Relaxed structures from a DFT study of an adatom of I on free-standing monolayer 2H-WSe2

They can include metastable forms and reference structures, such as a clean host or a free molecule. Learned potentials proposed many of the starting structures, and made any amorphous part.

A slab (ISe72W36, charge +2, net moment 1 μB), relaxed in r2SCAN+rVV10:
109
Lattice="19.7951 0 0 -9.8975 17.143 0 0 0 19" pbc="T T F"
Se -0.003 1.914 6.625
Se 3.302 1.915 6.626
Se 6.599 1.907 6.633
Se 9.9 1.904 6.622
Se 13.194 1.905 6.622
Se 16.496 1.907 6.632
Se -1.654 4.765 6.625
Se 1.65 4.762 6.635
Se 4.953 4.764 6.625
Se 8.247 4.761 6.621
Se 11.548 4.765 6.62
Se 14.847 4.761 6.621
Se -3.298 7.622 6.622
Se 0.002 7.618 6.623
Se 3.297 7.619 6.623
Se 6.599 7.621 6.622
Se 9.9 7.617 6.622
Se 13.194 7.617 6.622
Se -4.945 10.471 6.627
Se -1.652 10.476 6.623
Se 1.65 10.479 6.623
Se 4.951 10.475 6.623
Se 8.245 10.472 6.627
Se 11.548 10.478 6.63
Se -6.593 13.323 6.627
Se -3.3 13.337 6.633
Se 0.001 13.332 6.625
Se 3.298 13.333 6.624
Se 6.6 13.337 6.632
Se 9.893 13.322 6.627
Se -4.936 16.188 6.628
Se -1.647 16.19 6.625
Se 1.65 16.193 6.622
Se 4.946 16.189 6.624
Se 8.235 16.189 6.628
Se -8.247 16.192 6.685
W 3.36 0.035 8.309
W 9.897 -0.001 8.291
W 13.197 0 8.291
W 19.735 0.035 8.308
W -1.645 2.866 8.298
W 1.649 2.854 8.303
W 4.945 2.866 8.299
W 8.255 2.86 8.292
W 11.547 2.862 8.289
W 14.84 2.859 8.292
W -3.303 5.719 8.291
W -0.007 5.716 8.294
W 3.308 5.717 8.294
W 6.602 5.719 8.291
W 9.896 5.711 8.289
W 13.2 5.712 8.289
W -1.646 8.571 8.291
W 1.649 8.575 8.29
W 4.947 8.57 8.291
W 8.251 8.566 8.291
W 11.547 8.572 8.292
W 14.844 8.565 8.291
W -6.589 11.422 8.299
W -3.297 11.428 8.294
W -0.003 11.425 8.291
W 3.303 11.426 8.29
W 6.596 11.428 8.294
W 9.889 11.421 8.299
W 11.547 14.221 8.309
W -4.954 14.284 8.303
W -1.643 14.288 8.294
W 1.649 14.291 8.291
W 4.944 14.287 8.294
W 8.253 14.285 8.303
W -3.288 17.14 8.299
W 6.587 17.141 8.298
Se -8.249 16.193 9.819
Se -0.011 1.93 9.977
Se 3.31 1.931 9.977
Se 6.607 1.912 9.96
Se 9.903 1.905 9.958
Se 13.192 1.906 9.958
Se 16.488 1.912 9.96
Se -1.658 4.773 9.962
Se 1.65 4.773 9.96
Se 4.957 4.773 9.963
Se 8.249 4.763 9.959
Se 11.548 4.764 9.957
Se 14.845 4.763 9.959
Se -3.298 7.621 9.958
Se 0.002 7.622 9.96
Se 3.297 7.622 9.96
Se 6.599 7.621 9.958
Se 9.9 7.614 9.958
Se 13.195 7.614 9.958
Se -4.94 10.464 9.962
Se -1.648 10.474 9.96
Se 1.65 10.479 9.958
Se 4.948 10.473 9.96
Se 8.239 10.465 9.962
Se 11.548 10.468 9.963
Se -6.584 13.308 9.977
Se -3.291 13.331 9.962
Se 0.005 13.33 9.959
Se 3.295 13.331 9.958
Se 6.591 13.331 9.962
Se 9.882 13.308 9.976
Se -4.918 16.187 9.975
Se -1.638 16.189 9.965
Se 1.65 16.193 9.959
Se 4.937 16.188 9.964
Se 8.217 16.188 9.974
I -8.258 16.199 12.38

A slab (ISe72W36, charge +1), relaxed in r2SCAN+rVV10:
109
Lattice="19.7951 0 0 -9.8975 17.143 0 0 0 19" pbc="T T F"
Se -0.005 1.916 6.62
Se 3.305 1.916 6.62
Se 6.6 1.904 6.626
Se 9.899 1.905 6.616
Se 13.197 1.905 6.616
Se 16.496 1.904 6.626
Se -1.652 4.766 6.619
Se 1.65 4.761 6.627
Se 4.952 4.766 6.619
Se 8.25 4.761 6.616
Se 11.548 4.761 6.615
Se 14.845 4.761 6.616
Se -3.299 7.618 6.617
Se 0 7.619 6.617
Se 3.3 7.619 6.617
Se 6.599 7.618 6.617
Se 9.899 7.617 6.616
Se 13.196 7.617 6.616
Se -4.945 10.471 6.62
Se -1.649 10.476 6.618
Se 1.65 10.476 6.618
Se 4.949 10.475 6.617
Se 8.246 10.471 6.619
Se 11.548 10.475 6.626
Se -6.591 13.322 6.621
Se -3.299 13.333 6.627
Se 0.001 13.333 6.618
Se 3.299 13.333 6.618
Se 6.599 13.333 6.627
Se 9.891 13.322 6.621
Se -4.936 16.189 6.621
Se -1.644 16.19 6.62
Se 1.65 16.19 6.617
Se 4.944 16.19 6.619
Se 8.235 16.189 6.621
Se -8.248 16.19 6.669
W 3.355 0.032 8.299
W 9.901 0.002 8.284
W 13.194 0.002 8.284
W 19.74 0.032 8.299
W -1.65 2.869 8.29
W 1.65 2.855 8.294
W 4.95 2.869 8.291
W 8.253 2.859 8.285
W 11.548 2.857 8.282
W 14.843 2.859 8.284
W -0.003 5.717 8.286
W 3.304 5.717 8.286
W 6.603 5.715 8.283
W 9.898 5.713 8.282
W 13.197 5.713 8.282
W 16.493 5.715 8.283
W -1.649 8.571 8.283
W 1.65 8.571 8.283
W 4.949 8.571 8.283
W 8.25 8.567 8.284
W 11.548 8.566 8.285
W 14.846 8.567 8.284
W -6.588 11.421 8.291
W -3.298 11.423 8.287
W 0 11.428 8.284
W 3.3 11.428 8.283
W 6.598 11.423 8.287
W 9.888 11.421 8.291
W 11.547 14.221 8.3
W -4.95 14.286 8.295
W -1.644 14.287 8.287
W 1.65 14.285 8.284
W 4.944 14.287 8.287
W 8.25 14.286 8.295
W -3.288 17.137 8.291
W 6.587 17.137 8.29
Se -8.248 16.19 9.803
Se 13.194 1.906 9.95
Se 8.252 4.763 9.95
Se 11.548 4.761 9.947
Se 14.843 4.763 9.95
Se -3.299 7.618 9.949
Se 6.599 7.618 9.949
Se 9.898 7.614 9.95
Se 1.65 10.476 9.948
Se 1.65 16.19 9.949
Se -0.012 1.931 9.964
Se 3.312 1.931 9.964
Se 6.607 1.909 9.952
Se 9.902 1.906 9.95
Se 16.488 1.909 9.951
Se -1.655 4.774 9.954
Se 1.65 4.771 9.952
Se 4.955 4.774 9.954
Se 0 7.622 9.951
Se 3.3 7.622 9.951
Se 13.197 7.614 9.95
Se -4.94 10.464 9.955
Se -1.646 10.474 9.951
Se 4.946 10.473 9.951
Se 8.24 10.463 9.954
Se 11.548 10.466 9.952
Se -6.581 13.309 9.965
Se -3.291 13.328 9.953
Se 0.004 13.331 9.951
Se 3.296 13.331 9.951
Se 6.59 13.328 9.953
Se 9.881 13.308 9.965
Se -4.919 16.188 9.965
Se -1.635 16.189 9.955
Se 4.935 16.189 9.954
Se 8.219 16.187 9.964
I -8.253 16.195 12.385

A slab (ISe72W36, net moment 1 μB), relaxed in r2SCAN+rVV10:
109
Lattice="19.7951 0 0 -9.8975 17.143 0 0 0 19" pbc="T T F"
Se -0.002 1.908 6.378
Se 3.3 1.908 6.378
Se 6.598 1.904 6.384
Se 9.897 1.904 6.384
Se 13.196 1.904 6.383
Se 16.495 1.904 6.384
Se -1.651 4.763 6.383
Se 1.649 4.761 6.385
Se 4.949 4.763 6.383
Se 8.248 4.761 6.384
Se 11.546 4.761 6.384
Se 14.845 4.761 6.384
Se -3.3 7.618 6.384
Se 0 7.618 6.384
Se 3.299 7.618 6.384
Se 6.598 7.618 6.384
Se 9.897 7.618 6.384
Se 13.196 7.618 6.384
Se -4.948 10.473 6.383
Se -1.65 10.475 6.384
Se 1.649 10.475 6.385
Se 4.948 10.475 6.384
Se 8.246 10.474 6.383
Se 11.547 10.475 6.384
Se -6.595 13.328 6.378
Se -3.299 13.332 6.385
Se 0 13.332 6.384
Se 3.298 13.332 6.384
Se 6.597 13.332 6.385
Se 9.893 13.328 6.378
Se -8.249 16.189 6.382
Se -4.944 16.188 6.378
Se -1.648 16.189 6.383
Se 1.649 16.189 6.384
Se 4.946 16.189 6.383
Se 8.242 16.188 6.378
W 3.313 0.007 8.042
W 9.897 -0.001 8.049
W 13.196 -0.001 8.049
W 19.78 0.007 8.042
W -1.649 2.858 8.048
W 1.649 2.854 8.048
W 4.947 2.858 8.048
W 8.248 2.856 8.049
W 11.546 2.856 8.049
W 14.845 2.856 8.048
W -3.3 5.713 8.049
W -0.001 5.714 8.049
W 3.299 5.714 8.049
W 6.598 5.713 8.049
W 9.897 5.713 8.049
W 13.196 5.713 8.049
W -4.95 8.57 8.049
W -1.65 8.57 8.049
W 1.649 8.57 8.05
W 4.948 8.57 8.05
W 8.248 8.57 8.049
W 11.547 8.57 8.049
W -6.596 11.427 8.048
W -3.3 11.426 8.049
W -0.001 11.427 8.05
W 3.299 11.427 8.05
W 6.598 11.426 8.049
W 9.894 11.427 8.048
W -4.951 14.286 8.048
W -1.649 14.285 8.049
W 1.649 14.284 8.049
W 4.947 14.285 8.049
W 8.249 14.286 8.048
W 11.547 14.268 8.042
W -3.298 17.139 8.048
W 6.596 17.139 8.047
Se -0.002 1.906 9.715
Se 3.3 1.906 9.715
Se 6.597 1.903 9.712
Se 9.897 1.904 9.714
Se 13.196 1.904 9.714
Se 16.496 1.903 9.712
Se -1.651 4.761 9.714
Se 1.649 4.76 9.713
Se 4.949 4.762 9.714
Se 8.247 4.76 9.714
Se 11.546 4.761 9.714
Se 14.846 4.76 9.714
Se -3.3 7.618 9.714
Se -0.001 7.618 9.715
Se 3.299 7.618 9.715
Se 6.598 7.618 9.714
Se 9.897 7.618 9.714
Se 13.196 7.618 9.714
Se -4.949 10.474 9.714
Se -1.65 10.475 9.715
Se 1.649 10.475 9.715
Se 4.948 10.475 9.715
Se 8.247 10.474 9.714
Se 11.547 10.476 9.712
Se -6.597 13.329 9.715
Se -3.301 13.333 9.713
Se -0.001 13.332 9.715
Se 3.299 13.332 9.715
Se 6.599 13.333 9.713
Se 9.896 13.329 9.715
Se -8.249 16.189 9.656
Se -4.946 16.189 9.715
Se -1.649 16.189 9.714
Se 1.649 16.19 9.714
Se 4.947 16.189 9.714
Se 8.244 16.189 9.715
I -8.259 16.182 12.622

A slab (ISe72W36, net moment 1 μB), relaxed in r2SCAN+rVV10:
109
Lattice="19.7951 0 0 -9.8975 17.143 0 0 0 19" pbc="T T F"
Se 0 1.922 6.384
Se 3.3 1.923 6.383
Se 6.599 1.922 6.384
Se 9.898 1.921 6.384
Se 13.196 1.922 6.384
Se 16.495 1.924 6.383
Se -1.649 4.779 6.384
Se 1.65 4.779 6.384
Se 4.949 4.779 6.384
Se 8.248 4.778 6.384
Se 11.547 4.778 6.384
Se 14.847 4.779 6.384
Se -3.299 7.636 6.384
Se 0 7.636 6.385
Se 3.299 7.636 6.384
Se 6.597 7.634 6.383
Se 9.898 7.636 6.384
Se 13.198 7.634 6.383
Se -4.948 10.493 6.385
Se -1.649 10.493 6.384
Se 1.649 10.493 6.384
Se 4.948 10.493 6.385
Se 8.245 10.489 6.378
Se 11.551 10.489 6.378
Se -6.593 13.349 6.378
Se -3.297 13.35 6.383
Se 0 13.35 6.384
Se 3.297 13.35 6.383
Se 6.593 13.349 6.378
Se 9.898 13.35 6.382
Se -8.246 16.212 6.377
Se -4.948 16.207 6.384
Se -1.649 16.207 6.384
Se 1.649 16.207 6.384
Se 4.949 16.207 6.384
Se 8.247 16.212 6.377
W 0 0.014 8.047
W 3.298 0.019 8.047
W 6.599 0.017 8.049
W 9.898 0.016 8.049
W 13.196 0.017 8.049
W 16.497 0.019 8.047
W -1.65 2.874 8.049
W 1.651 2.874 8.049
W 4.949 2.874 8.049
W 8.248 2.874 8.049
W 11.547 2.874 8.049
W 14.846 2.874 8.049
W -3.299 5.731 8.049
W 0 5.731 8.05
W 3.299 5.731 8.05
W 6.599 5.731 8.049
W 9.898 5.731 8.049
W 13.197 5.731 8.049
W -4.949 8.587 8.049
W -1.65 8.588 8.05
W 1.65 8.588 8.05
W 4.949 8.587 8.049
W 8.245 8.588 8.048
W 11.55 8.588 8.048
W -6.6 11.447 8.048
W -3.298 11.446 8.049
W 0 11.445 8.05
W 3.298 11.446 8.049
W 6.6 11.447 8.048
W 9.898 11.429 8.042
W -8.234 14.31 8.042
W -4.947 14.3 8.048
W -1.649 14.303 8.049
W 1.65 14.303 8.049
W 4.947 14.3 8.048
W 8.234 14.311 8.042
Se 0 1.92 9.713
Se 3.3 1.922 9.714
Se 6.598 1.921 9.714
Se 9.898 1.921 9.714
Se 13.197 1.921 9.714
Se 16.496 1.922 9.714
Se -1.649 4.778 9.715
Se 1.65 4.778 9.715
Se 4.949 4.778 9.714
Se 8.248 4.779 9.714
Se 11.547 4.779 9.714
Se 14.846 4.778 9.714
Se -3.299 7.636 9.715
Se 0 7.636 9.715
Se 3.299 7.636 9.715
Se 6.598 7.635 9.715
Se 9.898 7.636 9.713
Se 13.197 7.635 9.714
Se -4.95 10.494 9.713
Se -1.65 10.493 9.715
Se 1.65 10.493 9.715
Se 4.95 10.494 9.713
Se 8.246 10.49 9.715
Se 11.549 10.49 9.715
Se -6.595 13.35 9.715
Se -3.298 13.35 9.714
Se 0 13.35 9.714
Se 3.298 13.35 9.714
Se 6.595 13.35 9.715
Se 9.898 13.35 9.656
Se -8.246 16.21 9.714
Se -4.949 16.207 9.712
Se -1.65 16.207 9.714
Se 1.65 16.207 9.714
Se 4.949 16.207 9.712
Se 8.247 16.21 9.715
I 9.94 13.357 12.623

A slab (ISe72W36, charge +1), relaxed in HSE06:
109
Lattice="19.7233 0 0 -9.8616 17.0809 0 0 0 19" pbc="T T F"
Se -0.006 1.908 6.64
Se 3.293 1.908 6.64
Se 6.575 1.898 6.642
Se 9.862 1.899 6.631
Se 13.148 1.899 6.631
Se 16.436 1.898 6.642
Se -1.646 4.749 6.635
Se 1.644 4.742 6.644
Se 4.933 4.749 6.635
Se 8.219 4.745 6.631
Se 11.505 4.745 6.63
Se 14.791 4.745 6.631
Se -3.287 7.592 6.632
Se 0 7.592 6.633
Se 3.287 7.592 6.633
Se 6.574 7.592 6.632
Se 9.862 7.59 6.631
Se 13.148 7.59 6.631
Se -4.928 10.434 6.635
Se -1.644 10.439 6.633
Se 1.643 10.438 6.633
Se 4.931 10.438 6.633
Se 8.215 10.434 6.635
Se 11.505 10.438 6.642
Se -6.569 13.275 6.64
Se -3.29 13.287 6.644
Se 0 13.285 6.633
Se 3.287 13.285 6.633
Se 6.577 13.286 6.644
Se 9.856 13.275 6.64
Se -4.919 16.132 6.64
Se -1.639 16.132 6.635
Se 1.644 16.132 6.632
Se 4.926 16.132 6.635
Se 8.206 16.132 6.64
Se -8.218 16.132 6.704
W 3.347 0.035 8.32
W 9.864 0.003 8.295
W 13.146 0.003 8.295
W 19.664 0.034 8.32
W 1.644 2.844 8.31
W 8.223 2.85 8.297
W 11.505 2.847 8.293
W 14.788 2.85 8.297
W -1.645 2.86 8.305
W 4.932 2.859 8.304
W -0.004 5.697 8.299
W 3.291 5.697 8.299
W 6.578 5.695 8.295
W 9.862 5.693 8.293
W 13.149 5.693 8.293
W 16.432 5.695 8.295
W -1.643 8.541 8.295
W 1.644 8.54 8.295
W 4.93 8.541 8.295
W 8.219 8.537 8.295
W 11.505 8.535 8.297
W 14.792 8.537 8.295
W -6.564 11.38 8.305
W -3.286 11.382 8.299
W 0 11.388 8.295
W 3.287 11.388 8.295
W 6.573 11.382 8.299
W 9.851 11.38 8.304
W -4.934 14.236 8.31
W -1.639 14.236 8.299
W 1.643 14.234 8.295
W 4.926 14.236 8.299
W 8.221 14.236 8.31
W 11.505 14.165 8.32
W -3.276 17.076 8.304
W 6.563 17.076 8.305
Se -8.218 16.132 9.826
Se -0.015 1.93 9.978
Se 3.302 1.93 9.978
Se 6.585 1.904 9.961
Se 9.866 1.9 9.958
Se 13.145 1.9 9.958
Se 16.426 1.904 9.961
Se 8.222 4.747 9.958
Se 11.505 4.745 9.955
Se 14.789 4.747 9.958
Se -1.651 4.759 9.964
Se 1.644 4.756 9.961
Se 4.938 4.759 9.963
Se -3.287 7.592 9.957
Se 0 7.596 9.959
Se 3.287 7.596 9.959
Se 6.574 7.592 9.957
Se 9.861 7.587 9.958
Se 13.149 7.587 9.958
Se -4.922 10.425 9.964
Se -1.64 10.436 9.959
Se 1.644 10.438 9.956
Se 4.927 10.436 9.959
Se 8.209 10.425 9.964
Se 11.505 10.427 9.961
Se -6.554 13.256 9.978
Se -3.278 13.28 9.961
Se 0.004 13.283 9.959
Se 3.283 13.283 9.959
Se 6.565 13.28 9.962
Se 9.841 13.256 9.978
Se -4.896 16.129 9.978
Se -1.628 16.131 9.964
Se 1.644 16.132 9.957
Se 4.915 16.131 9.964
Se 8.183 16.129 9.978
I -8.218 16.132 12.37

A slab (ISe72W36, net moment 1 μB), relaxed in HSE06:
109
Lattice="19.7233 0 0 -9.8616 17.0809 0 0 0 19" pbc="T T F"
Se 13.149 1.898 6.35
Se 8.218 4.744 6.35
Se 11.505 4.744 6.35
Se 14.792 4.744 6.35
Se 9.862 7.591 6.35
Se -0.001 1.899 6.351
Se 3.288 1.9 6.351
Se 6.574 1.897 6.352
Se 9.862 1.898 6.35
Se 16.437 1.897 6.352
Se -1.644 4.745 6.351
Se 1.644 4.744 6.353
Se 4.931 4.745 6.351
Se -3.287 7.591 6.351
Se 0 7.591 6.351
Se 3.287 7.591 6.351
Se 6.574 7.591 6.35
Se 13.149 7.591 6.35
Se -4.93 10.438 6.351
Se -1.644 10.438 6.351
Se 1.644 10.438 6.351
Se 4.931 10.438 6.351
Se 8.217 10.437 6.351
Se 11.505 10.439 6.352
Se -6.573 13.283 6.351
Se -3.288 13.285 6.353
Se 0 13.285 6.351
Se 3.287 13.285 6.351
Se 6.575 13.285 6.353
Se 9.86 13.283 6.351
Se -8.218 16.132 6.361
Se -4.929 16.131 6.351
Se -1.643 16.131 6.351
Se 1.644 16.131 6.351
Se 4.93 16.131 6.351
Se 8.216 16.131 6.351
W 3.299 0.007 8.016
W 9.862 0 8.012
W 13.149 0 8.012
W 19.711 0.007 8.016
W -1.643 2.849 8.013
W 1.644 2.845 8.015
W 4.93 2.849 8.013
W 8.219 2.847 8.012
W 11.505 2.846 8.011
W 14.792 2.847 8.012
W -3.288 5.693 8.012
W -0.001 5.694 8.013
W 3.288 5.694 8.013
W 6.575 5.693 8.012
W 9.862 5.693 8.011
W 13.149 5.693 8.011
W -4.931 8.54 8.012
W -1.643 8.54 8.012
W 1.644 8.54 8.012
W 4.931 8.54 8.012
W 8.218 8.54 8.012
W 11.505 8.54 8.012
W -6.572 11.386 8.013
W -3.287 11.386 8.013
W 0 11.387 8.012
W 3.287 11.387 8.012
W 6.574 11.386 8.013
W 9.859 11.386 8.013
W -4.932 14.234 8.015
W -1.643 14.234 8.013
W 1.644 14.234 8.012
W 4.93 14.234 8.013
W 8.219 14.235 8.015
W 11.505 14.22 8.016
W -3.285 17.079 8.013
W 6.573 17.079 8.013
Se -8.218 16.132 9.64
Se -0.003 1.904 9.679
Se 3.29 1.904 9.679
Se 6.575 1.898 9.674
Se 9.862 1.898 9.673
Se 13.149 1.898 9.673
Se 16.435 1.898 9.674
Se -1.645 4.746 9.674
Se 1.644 4.746 9.674
Se 4.932 4.747 9.675
Se 8.218 4.745 9.673
Se 11.505 4.744 9.673
Se 14.792 4.744 9.673
Se -3.287 7.591 9.673
Se 0 7.592 9.674
Se 3.287 7.592 9.674
Se 6.575 7.591 9.673
Se 9.862 7.591 9.673
Se 13.149 7.591 9.673
Se -4.929 10.436 9.675
Se -1.643 10.438 9.674
Se 1.644 10.438 9.674
Se 4.93 10.438 9.674
Se 8.217 10.436 9.675
Se 11.505 10.437 9.674
Se -6.571 13.279 9.679
Se -3.286 13.284 9.675
Se 0.001 13.285 9.674
Se 3.287 13.285 9.674
Se 6.573 13.284 9.675
Se 9.858 13.279 9.679
Se -4.924 16.131 9.679
Se -1.641 16.132 9.675
Se 1.644 16.132 9.673
Se 4.929 16.131 9.675
Se 8.211 16.131 9.679
I -8.218 16.14 12.65

A slab (ISe72W36, charge -1), relaxed in r2SCAN+rVV10:
109
Lattice="19.7951 0 0 -9.8975 17.143 0 0 0 19" pbc="T T F"
Se 3.296 1.904 6.347
Se 6.598 1.904 6.348
Se 9.899 1.903 6.349
Se 13.2 1.903 6.349
Se 16.501 1.904 6.349
Se 4.947 4.762 6.349
Se 8.248 4.762 6.349
Se 11.549 4.762 6.349
Se 6.597 7.62 6.35
Se 9.898 7.621 6.349
Se 13.199 7.621 6.35
Se 8.246 10.479 6.348
Se 11.549 10.48 6.348
Se -4.951 16.187 6.348
Se -1.649 16.188 6.35
Se 4.952 16.187 6.349
Se 0.001 1.894 6.358
Se -1.647 4.758 6.353
Se 1.648 4.758 6.353
Se 14.849 4.762 6.35
Se -3.298 7.619 6.352
Se 0 7.618 6.353
Se 3.299 7.619 6.352
Se -4.95 10.48 6.353
Se -1.65 10.477 6.353
Se 1.65 10.476 6.353
Se 4.95 10.479 6.354
Se -6.607 13.338 6.358
Se -3.302 13.333 6.353
Se 0.001 13.333 6.352
Se 3.303 13.333 6.354
Se 6.607 13.338 6.359
Se 9.897 13.342 6.351
Se -8.256 16.185 6.35
Se 1.651 16.188 6.35
Se 8.256 16.185 6.351
W 6.597 -0.002 8.012
W 9.898 -0.002 8.014
W 13.199 -0.001 8.013
W -1.648 2.853 8.018
W 1.65 2.853 8.018
W 4.948 2.856 8.011
W 8.248 2.856 8.012
W 11.549 2.857 8.013
W 14.85 2.856 8.013
W -3.297 5.714 8.015
W 0 5.713 8.017
W 3.298 5.713 8.015
W 6.598 5.715 8.013
W 9.899 5.715 8.012
W 13.199 5.715 8.014
W -4.948 8.573 8.015
W -1.649 8.571 8.016
W 1.649 8.571 8.017
W 4.949 8.572 8.016
W 8.247 8.573 8.012
W 11.548 8.574 8.012
W -6.601 11.431 8.017
W -3.3 11.429 8.017
W 0 11.428 8.017
W 3.299 11.429 8.018
W 6.601 11.431 8.019
W 9.897 11.435 8.006
W -4.952 14.286 8.017
W -1.65 14.285 8.015
W 1.651 14.285 8.016
W 4.952 14.286 8.019
W 8.258 14.29 8.03
W 11.537 14.291 8.029
W -6.604 17.139 8.006
W 6.605 17.139 8.007
W 9.898 17.131 8.029
Se 0.001 1.897 9.689
Se 3.299 1.897 9.678
Se 6.597 1.903 9.676
Se 9.898 1.905 9.677
Se 13.2 1.904 9.677
Se 16.499 1.897 9.679
Se -1.649 4.758 9.682
Se 1.65 4.758 9.681
Se 4.949 4.759 9.678
Se 8.249 4.762 9.677
Se 11.548 4.762 9.677
Se 14.848 4.76 9.679
Se -3.299 7.619 9.68
Se 0 7.618 9.681
Se 3.3 7.618 9.68
Se 6.6 7.62 9.679
Se 9.898 7.621 9.676
Se 13.196 7.621 9.678
Se -4.952 10.478 9.681
Se -1.65 10.476 9.681
Se 1.649 10.476 9.682
Se 4.951 10.477 9.682
Se 8.254 10.48 9.679
Se 11.541 10.481 9.678
Se -6.604 13.336 9.689
Se -3.302 13.335 9.681
Se 0 13.334 9.681
Se 3.302 13.335 9.683
Se 6.604 13.336 9.691
Se 9.898 13.334 9.703
Se -8.248 16.19 9.702
Se -4.955 16.193 9.678
Se -1.651 16.191 9.678
Se 1.652 16.191 9.679
Se 4.957 16.193 9.679
Se 8.249 16.189 9.703
I 9.89 15.25 12.653

A slab (ISe72W36, charge -1, net moment 2 μB), relaxed in r2SCAN+rVV10:
109
Lattice="19.7951 0 0 -9.8975 17.143 0 0 0 19" pbc="T T F"
Se 0.001 1.901 6.333
Se 3.298 1.907 6.326
Se 6.599 1.904 6.327
Se 9.899 1.905 6.327
Se 13.197 1.905 6.328
Se 16.497 1.906 6.327
Se -1.648 4.761 6.331
Se 1.648 4.76 6.331
Se 4.949 4.763 6.328
Se 8.248 4.762 6.327
Se 11.548 4.762 6.327
Se 14.848 4.763 6.328
Se -3.299 7.619 6.33
Se 0 7.62 6.33
Se 3.298 7.619 6.33
Se 6.597 7.618 6.328
Se 9.898 7.619 6.328
Se 13.198 7.62 6.329
Se -4.949 10.479 6.332
Se -1.649 10.477 6.33
Se 1.648 10.476 6.33
Se 4.949 10.478 6.332
Se 8.246 10.476 6.327
Se 11.548 10.476 6.327
Se -6.602 13.336 6.334
Se -3.301 13.333 6.331
Se 0.001 13.334 6.33
Se 3.301 13.334 6.331
Se 6.601 13.334 6.333
Se 9.898 13.337 6.33
Se -8.251 16.189 6.33
Se -4.948 16.189 6.327
Se -1.649 16.19 6.328
Se 1.65 16.189 6.328
Se 4.95 16.19 6.327
Se 8.251 16.189 6.329
W 3.303 0.003 7.985
W 6.598 -0.001 7.989
W 9.898 0.001 7.99
W 13.198 -0.001 7.989
W 16.493 0.002 7.985
W -1.647 2.854 7.994
W 1.648 2.854 7.994
W 4.948 2.857 7.989
W 8.249 2.857 7.989
W 11.548 2.857 7.989
W 14.848 2.858 7.989
W -3.299 5.715 7.992
W 0 5.716 7.993
W 3.299 5.714 7.992
W 6.599 5.714 7.99
W 9.898 5.714 7.989
W 13.197 5.714 7.99
W -4.949 8.572 7.992
W -1.65 8.572 7.993
W 1.65 8.572 7.993
W 4.949 8.571 7.992
W 8.247 8.572 7.989
W 11.547 8.572 7.99
W -6.6 11.432 7.994
W -3.298 11.428 7.993
W 0 11.43 7.993
W 3.298 11.428 7.992
W 6.6 11.432 7.994
W 9.897 11.423 7.986
W -4.952 14.285 7.994
W -1.65 14.286 7.992
W 1.65 14.287 7.992
W 4.953 14.286 7.994
W 8.252 14.289 7.999
W 11.542 14.289 7.999
W 9.897 17.138 7.999
Se 0.001 1.905 9.661
Se 3.3 1.904 9.653
Se 6.599 1.904 9.651
Se 9.899 1.906 9.652
Se 13.198 1.905 9.651
Se 16.496 1.902 9.653
Se -1.65 4.761 9.654
Se 1.65 4.761 9.655
Se 4.95 4.761 9.653
Se 8.249 4.762 9.652
Se 11.547 4.761 9.652
Se 14.847 4.762 9.653
Se -3.3 7.618 9.655
Se 0 7.62 9.656
Se 3.299 7.619 9.655
Se 6.599 7.618 9.653
Se 9.898 7.619 9.651
Se 13.196 7.619 9.653
Se -4.949 10.477 9.655
Se -1.649 10.477 9.656
Se 1.649 10.476 9.656
Se 4.95 10.476 9.654
Se 8.249 10.476 9.654
Se 11.545 10.476 9.653
Se -6.599 13.334 9.661
Se -3.3 13.334 9.655
Se 0.001 13.335 9.655
Se 3.3 13.334 9.654
Se 6.598 13.333 9.661
Se 9.897 13.333 9.655
Se -8.246 16.191 9.656
Se -4.949 16.193 9.653
Se -1.65 16.192 9.653
Se 1.65 16.191 9.653
Se 4.951 16.193 9.653
Se 8.246 16.192 9.656
I 9.904 15.182 12.674
